Relaxed structures: TlHBr2

Shear strain was applied to TlHBr2 between [110] and [001]. The strain is the decrease of the right angle between them, in hundredths of a radian. Indices refer to the conventional cell of the ordered crystal (I4/mcm). Only the atoms relaxed in the strained cells.

TlHBr2 (I4/mcm), relaxed in HSE06 (VASP):
{"group": "I4/mcm", "cell": {"a": 7.495, "c": 8.375}, "sites": [["Br", "8h", 0.1602, 0.3398, 0], ["H", "4d", 0, 0.5, 0], ["Tl", "4a", 0, 0, 0.25]]}

TlHBr2 (I4/mcm), relaxed in PBEsol (VASP):
{"group": "I4/mcm", "cell": {"a": 7.332, "c": 7.934}, "sites": [["Br", "8h", 0.1645, 0.3355, 0], ["H", "4d", 0, 0.5, 0], ["Tl", "4a", 0, 0, 0.25]]}

TlHBr2 (I4/mcm), +1.5% shear strain between [110] and [001], relaxed in HSE06 (VASP):
{"group": "C2/m", "cell": {"a": 8.376, "b": 10.6, "c": 6.705, "beta": 127.78}, "sites": [["Br", "4h", 0, 0.3398, 0.5], ["Br", "4i", 0.162, 0, 0.8203], ["H", "2c", 0, 0, 0.5], ["H", "2d", 0, 0.5, 0.5], ["Tl", "4g", 0, 0.2501, 0]]}

TlHBr2 (I4/mcm), +1.5% shear strain between [110] and [001], relaxed in PBEsol (VASP):
{"group": "C2/m", "cell": {"a": 7.934, "b": 10.369, "c": 6.481, "beta": 126.88}, "sites": [["Br", "4h", 0, 0.3355, 0.5], ["Br", "4i", 0.1677, 0, 0.829], ["H", "2c", 0, 0, 0.5], ["H", "2d", 0, 0.5, 0.5], ["Tl", "4g", 0, 0.2487, 0]]}

TlHBr2 (I4/mcm), +1.5% shear strain between [110] and [001], relaxed in r2SCAN (VASP):
{"group": "C2/m", "cell": {"a": 8.038, "b": 10.563, "c": 6.589, "beta": 126.73}, "sites": [["Br", "4h", 0, 0.3389, 0.5], ["Br", "4i", 0.1644, 0, 0.8221], ["H", "2c", 0, 0, 0.5], ["H", "2d", 0, 0.5, 0.5], ["Tl", "4g", 0, 0.2489, 0]]}

TlHBr2 (I4/mcm), +3% shear strain between [110] and [001], relaxed in HSE06 (VASP):
{"group": "C2/m", "cell": {"a": 8.376, "b": 10.6, "c": 6.656, "beta": 127.25}, "sites": [["Br", "4h", 0, 0.3399, 0.5], ["Br", "4i", 0.1637, 0, 0.82], ["H", "2c", 0, 0, 0.5], ["H", "2d", 0, 0.5, 0.5], ["Tl", "4g", 0, 0.2488, 0]]}

TlHBr2 (I4/mcm), +3% shear strain between [110] and [001], relaxed in PBEsol (VASP):
{"group": "C2/m", "cell": {"a": 7.935, "b": 10.369, "c": 6.434, "beta": 126.34}, "sites": [["Br", "4h", 0, 0.3355, 0.5], ["Br", "4i", 0.1713, 0, 0.8286], ["H", "2c", 0, 0, 0.5], ["H", "2d", 0, 0.5, 0.5], ["Tl", "4g", 0, 0.2471, 0]]}

TlHBr2 (I4/mcm), +3% shear strain between [110] and [001], relaxed in r2SCAN (VASP):
{"group": "C2/m", "cell": {"a": 8.039, "b": 10.563, "c": 6.541, "beta": 126.18}, "sites": [["Br", "4h", 0, 0.3389, 0.5], ["Br", "4i", 0.168, 0, 0.8218], ["H", "2c", 0, 0, 0.5], ["H", "2d", 0, 0.5, 0.5], ["Tl", "4g", 0, 0.247, 0]]}

TlHBr2 (I4/mcm), +4.5% shear strain between [110] and [001], relaxed in HSE06 (VASP):
{"group": "C2/m", "cell": {"a": 8.377, "b": 10.6, "c": 6.607, "beta": 126.72}, "sites": [["Br", "4h", 0, 0.3399, 0.5], ["Br", "4i", 0.1655, 0, 0.8197], ["H", "2c", 0, 0, 0.5], ["H", "2d", 0, 0.5, 0.5], ["Tl", "4g", 0, 0.248, 0]]}

TlHBr2 (I4/mcm), +4.5% shear strain between [110] and [001], relaxed in PBEsol (VASP):
{"group": "C2/m", "cell": {"a": 7.936, "b": 10.369, "c": 6.386, "beta": 125.79}, "sites": [["Br", "4h", 0, 0.3355, 0.5], ["Br", "4i", 0.1745, 0, 0.8279], ["H", "2c", 0, 0, 0.5], ["H", "2d", 0, 0.5, 0.5], ["Tl", "4g", 0, 0.2456, 0]]}

TlHBr2 (I4/mcm), +4.5% shear strain between [110] and [001], relaxed in r2SCAN (VASP):
{"group": "C2/m", "cell": {"a": 8.04, "b": 10.563, "c": 6.493, "beta": 125.63}, "sites": [["Br", "4h", 0, 0.3389, 0.5], ["Br", "4i", 0.171, 0, 0.8212], ["H", "2c", 0, 0, 0.5], ["H", "2d", 0, 0.5, 0.5], ["Tl", "4g", 0, 0.2455, 0]]}
